Relaxed structures from a DFT study of a free-standing 1.09 nm diameter [2-1-10] nanowire of WC (P-6m2); 26 atoms per repeat

They can include metastable forms, forms that only their symmetry keeps from distorting, and reference structures, such as a clean host or a free molecule. Many lattices were held, and may come from another functional.

A wire (13 C and 13 W atoms), relaxed in PBEsol:
26
Lattice="2.9164 0 0 0 21.5 0 0 -10.75 18.6196" pbc="T F F"
W 0 4.626 5.292
W 0 7.512 5.311
C 1.458 3.31 6.002
C 1.458 6.061 6.008
C 1.458 8.818 6.07
W 1.458 1.881 7.581
W 1.458 10.18 7.646
W 1.458 4.652 7.682
W 1.458 7.426 7.689
C 0 0.719 8.262
C 0 3.273 8.521
C 0 6.042 8.508
C 0 8.875 8.488
W 0 10.171 10.046
W 0 1.758 10.082
W 0 7.459 10.148
W 0 4.629 10.195
C 1.458 3.234 10.979
C 1.458 6.072 10.989
C 1.458 8.911 10.983
C 1.458 0.715 11.153
W 1.458 7.438 12.569
W 1.458 1.915 12.68
W 1.458 4.684 12.678
C 0 6.183 13.241
C 0 3.206 13.253

A wire (13 C and 13 W atoms), relaxed in r2SCAN:
26
Lattice="2.9164 0 0 0 21.5 0 0 -10.75 18.6196" pbc="T F F"
W 0 4.612 5.276
W 0 7.522 5.29
C 1.458 3.292 5.987
C 1.458 6.063 5.976
C 1.458 8.824 6.05
W 1.458 1.861 7.574
W 1.458 10.21 7.632
W 1.458 4.648 7.668
W 1.458 7.438 7.677
C 0 0.702 8.238
C 0 3.274 8.521
C 0 6.048 8.5
C 0 8.895 8.489
W 0 10.186 10.05
W 0 1.743 10.076
W 0 4.626 10.196
W 0 7.467 10.151
C 1.458 3.228 10.982
C 1.458 6.074 11.002
C 1.458 8.924 11.011
C 1.458 0.708 11.175
W 1.458 7.438 12.587
W 1.458 1.908 12.694
W 1.458 4.685 12.694
C 0 3.189 13.282
C 0 6.186 13.277
